Relaxed point defects in S4Zr8O8Se3Te (P4mm)

Each is one defect in a periodic cell, named by the atoms that it adds and removes. Nearby atoms may have rearranged, and its site needn't be the most stable one. Unless it was free, the lattice is the bulk crystal's, which may come from another functional.

One interstitial H atom (HO32S16Se12Te4Zr32, charge +1), loosely relaxed in r2SCAN+rVV10:
97
Lattice="10.0963 0 0 0 10.0963 0 0 0 14.8729" pbc="T T T"
S 0.001 0 0.824
S 5.048 -0.001 0.823
S 2.524 2.523 0.816
S 7.572 2.523 0.824
S 0 5.047 0.823
S 5.047 5.046 0.823
S 2.524 7.571 0.824
S 7.572 7.571 0.822
Zr 2.524 -0.001 1.944
Zr -0.001 2.524 1.944
Zr 5.048 2.523 1.944
Zr 2.524 5.048 1.944
Zr 7.572 5.049 1.95
Zr 5.05 7.571 1.95
Zr 10.094 7.571 1.951
Zr 7.572 10.094 1.95
O 1.261 1.26 3.19
O 3.788 1.259 3.193
O 6.31 1.264 3.2
O 8.835 1.263 3.203
O 1.261 3.787 3.192
O 3.787 3.787 3.19
O 6.31 3.783 3.202
O 8.834 3.783 3.2
O 1.264 6.31 3.2
O 3.784 6.309 3.203
O 6.311 6.311 3.199
O 8.834 6.31 3.202
O 1.265 8.834 3.203
O 3.783 8.834 3.2
O 6.312 8.832 3.201
O 8.833 8.833 3.199
Zr 2.524 2.524 4.419
Zr 7.572 2.524 4.445
Zr 5.05 5.049 4.436
Zr 10.095 5.049 4.436
Zr 2.524 7.572 4.446
Zr 5.05 10.094 4.436
Zr 10.095 10.094 4.436
Zr 7.572 7.572 4.454
Se 2.525 0.014 5.838
Se 7.573 0.002 5.838
Se 0.014 2.524 5.838
Se 5.034 2.523 5.838
Se 2.524 5.034 5.837
Se 7.571 5.044 5.839
Se 0.004 7.571 5.839
Se 5.045 7.571 5.839
H 2.521 2.507 7.692
Te 0.002 0.004 8.747
Te 5.044 0.001 8.748
Te 5.048 5.049 8.746
Te 10.095 5.047 8.746
Se 7.571 2.524 9.044
Se 2.522 7.573 9.043
Se 7.572 7.571 9.038
Se 2.522 2.519 9.166
Zr 7.571 5.056 10.435
Zr 5.056 7.572 10.435
Zr 10.087 7.572 10.435
Zr 7.571 10.087 10.435
Zr 5.113 2.524 10.474
Zr 10.03 2.522 10.475
Zr 2.524 5.112 10.474
Zr 2.522 10.03 10.475
O 1.257 1.258 11.635
O 3.787 1.26 11.632
O 1.26 3.786 11.631
O 3.788 3.789 11.633
O 6.314 1.254 11.684
O 8.827 1.255 11.685
O 6.316 3.791 11.685
O 8.828 3.794 11.684
O 1.253 6.315 11.683
O 3.791 6.315 11.685
O 6.303 6.304 11.67
O 8.839 6.304 11.672
O 1.255 8.827 11.686
O 3.792 8.828 11.684
O 6.305 8.838 11.672
O 8.839 8.84 11.67
Zr 2.523 2.523 12.916
Zr 10.093 5.05 12.941
Zr 5.05 5.05 12.942
Zr 7.572 7.571 12.925
Zr 5.05 10.093 12.941
Zr 10.093 10.093 12.943
Zr 7.572 2.523 12.955
Zr 2.523 7.571 12.955
S 2.524 0.006 14.039
S 0.006 2.524 14.039
S 5.041 2.523 14.039
S 2.523 5.04 14.039
S 7.571 5.049 14.053
S 5.049 7.571 14.053
S 10.094 7.571 14.054
S 7.572 10.094 14.054

One interstitial H atom (HO32S16Se12Te4Zr32, charge -1), relaxed in r2SCAN+rVV10:
97
Lattice="10.0963 0 0 0 10.0963 0 0 0 14.8729" pbc="T T T"
S -0.001 0.002 0.822
S 5.044 0.002 0.822
S 2.521 2.524 0.817
S 7.569 2.526 0.822
S 10.094 5.05 0.826
S 5.045 5.05 0.826
S 2.521 7.576 0.818
S 7.569 7.575 0.822
Zr 2.522 0.002 1.931
Zr 7.57 0.002 1.936
Zr 5.045 2.525 1.934
Zr 10.094 2.525 1.934
Zr 2.522 5.05 1.934
Zr 7.57 5.05 1.937
Zr 5.045 7.574 1.934
Zr 10.094 7.574 1.934
O 1.26 1.265 3.19
O 3.785 1.264 3.194
O 6.308 1.264 3.193
O 8.833 1.263 3.197
O 1.261 3.786 3.195
O 3.783 3.787 3.192
O 6.31 3.787 3.196
O 8.831 3.787 3.194
O 1.261 6.312 3.192
O 3.784 6.311 3.195
O 6.309 6.312 3.193
O 8.832 6.311 3.197
O 1.26 8.834 3.193
O 3.783 8.835 3.19
O 6.308 8.835 3.196
O 8.832 8.835 3.193
Zr 0.001 0.001 4.43
Zr 5.044 0.001 4.43
Zr 2.522 2.524 4.436
Zr 7.57 2.525 4.439
Zr 5.046 5.049 4.429
Zr 10.095 5.049 4.429
Zr 2.522 7.575 4.436
Zr 7.57 7.574 4.439
Se 2.522 0.001 5.817
Se 7.569 0.001 5.826
Se 5.046 2.529 5.829
Se 10.094 2.529 5.83
Se 2.522 5.05 5.83
Se 7.569 5.05 5.831
Se 5.046 7.569 5.829
Se 10.094 7.57 5.83
H 2.518 0.004 8.554
Te 5.109 0.002 8.752
Te 10.027 0.006 8.751
Te 5.062 5.05 8.753
Te 10.075 5.056 8.753
Se 2.52 2.599 9.047
Se 2.521 7.503 9.046
Se 7.569 2.544 9.053
Se 7.568 7.558 9.054
Zr 2.521 0.002 10.359
Zr 7.568 0.002 10.429
Zr 0.004 2.521 10.439
Zr 5.034 2.518 10.438
Zr 2.52 5.051 10.419
Zr 7.568 5.051 10.442
Zr 0.007 7.584 10.438
Zr 5.037 7.58 10.44
O 1.242 1.273 11.669
O 3.797 1.273 11.675
O 6.303 1.265 11.682
O 8.833 1.266 11.684
O 1.25 3.798 11.683
O 3.791 3.799 11.681
O 6.302 3.793 11.681
O 8.836 3.795 11.677
O 1.25 6.303 11.681
O 3.791 6.303 11.683
O 6.301 6.307 11.677
O 8.835 6.307 11.68
O 1.244 8.827 11.675
O 3.799 8.828 11.669
O 6.305 8.836 11.685
O 8.833 8.838 11.682
Zr 0.003 0.002 12.911
Zr 5.037 0.002 12.912
Zr 2.52 2.522 12.897
Zr 7.569 2.525 12.915
Zr 5.043 5.05 12.931
Zr 10.095 5.051 12.93
Zr 2.521 7.579 12.897
Zr 7.569 7.576 12.915
S 2.521 0.002 14.039
S 7.569 0.002 14.052
S 5.046 2.528 14.055
S 10.092 2.528 14.054
S 2.52 5.05 14.052
S 7.569 5.05 14.053
S 5.046 7.574 14.054
S 10.092 7.573 14.055

One interstitial H atom (HO32S16Se12Te4Zr32, atomic moments summing to 0.6 μB), loosely relaxed in r2SCAN+rVV10:
97
Lattice="10.0963 0 0 0 10.0963 0 0 0 14.8729" pbc="T T T"
S 0.002 0.002 0.823
S 5.048 0.002 0.824
S 2.525 2.526 0.818
S 7.573 2.526 0.82
S 0.001 5.05 0.825
S 5.051 5.051 0.825
S 2.526 7.575 0.817
S 7.574 7.575 0.82
Zr 2.526 0.002 1.937
Zr 7.574 0.002 1.939
Zr 0.001 2.526 1.939
Zr 5.05 2.527 1.939
Zr 2.526 5.05 1.938
Zr 7.573 5.05 1.941
Zr 0.002 7.574 1.938
Zr 5.05 7.574 1.939
O 1.264 1.266 3.193
O 3.789 1.264 3.196
O 6.313 1.265 3.194
O 8.836 1.264 3.197
O 1.265 3.787 3.196
O 3.787 3.788 3.194
O 6.313 3.787 3.198
O 8.835 3.787 3.194
O 1.265 6.313 3.192
O 3.788 6.311 3.196
O 6.313 6.313 3.195
O 8.836 6.312 3.197
O 1.265 8.835 3.195
O 3.788 8.836 3.192
O 6.314 8.835 3.197
O 8.835 8.836 3.193
Zr 0.002 0.002 4.426
Zr 5.052 0.002 4.43
Zr 2.527 2.528 4.44
Zr 7.574 2.527 4.444
Zr 0.003 5.05 4.431
Zr 5.05 5.05 4.434
Zr 2.527 7.572 4.439
Zr 7.574 7.574 4.444
Se 2.534 0.001 5.821
Se 7.576 0.002 5.832
Se 0.005 2.528 5.829
Se 5.05 2.526 5.832
Se 2.525 5.05 5.831
Se 7.577 5.05 5.83
Se 0.007 7.572 5.826
Se 5.05 7.575 5.831
H 2.036 10.065 8.514
Te 5.042 0.004 8.736
Te 10.082 5.056 8.749
Te 0.051 10.088 8.678
Te 5.08 5.048 8.755
Se 7.594 2.485 9.044
Se 7.589 7.624 9.041
Se 2.505 2.595 9.051
Se 2.532 7.516 9.051
Zr 2.523 0.002 10.421
Zr 0.009 2.534 10.439
Zr 5.041 2.524 10.442
Zr 2.526 5.05 10.426
Zr 7.578 5.05 10.445
Zr 0.014 7.57 10.44
Zr 5.044 7.576 10.435
Zr 7.545 0.004 10.472
O 1.247 1.267 11.665
O 3.792 1.269 11.672
O 6.296 1.261 11.682
O 8.84 1.258 11.662
O 1.253 3.798 11.682
O 3.795 3.797 11.675
O 6.31 3.789 11.668
O 8.839 3.796 11.672
O 1.255 6.303 11.676
O 3.797 6.305 11.678
O 6.311 6.31 11.664
O 8.84 6.31 11.673
O 1.253 8.833 11.67
O 3.795 8.835 11.67
O 6.299 8.841 11.683
O 8.843 8.846 11.658
Zr 0.004 0.002 12.929
Zr 5.036 0.002 12.938
Zr 2.523 2.528 12.913
Zr 7.575 2.527 12.922
Zr 0.002 5.051 12.938
Zr 5.05 5.051 12.932
Zr 2.527 7.573 12.913
Zr 7.575 7.574 12.921
S 2.522 0.003 14.041
S 7.574 0.002 14.044
S 5.05 2.529 14.05
S 10.094 2.525 14.048
S 2.526 5.05 14.049
S 7.572 5.051 14.047
S 5.052 7.574 14.049
S 10.095 7.576 14.047
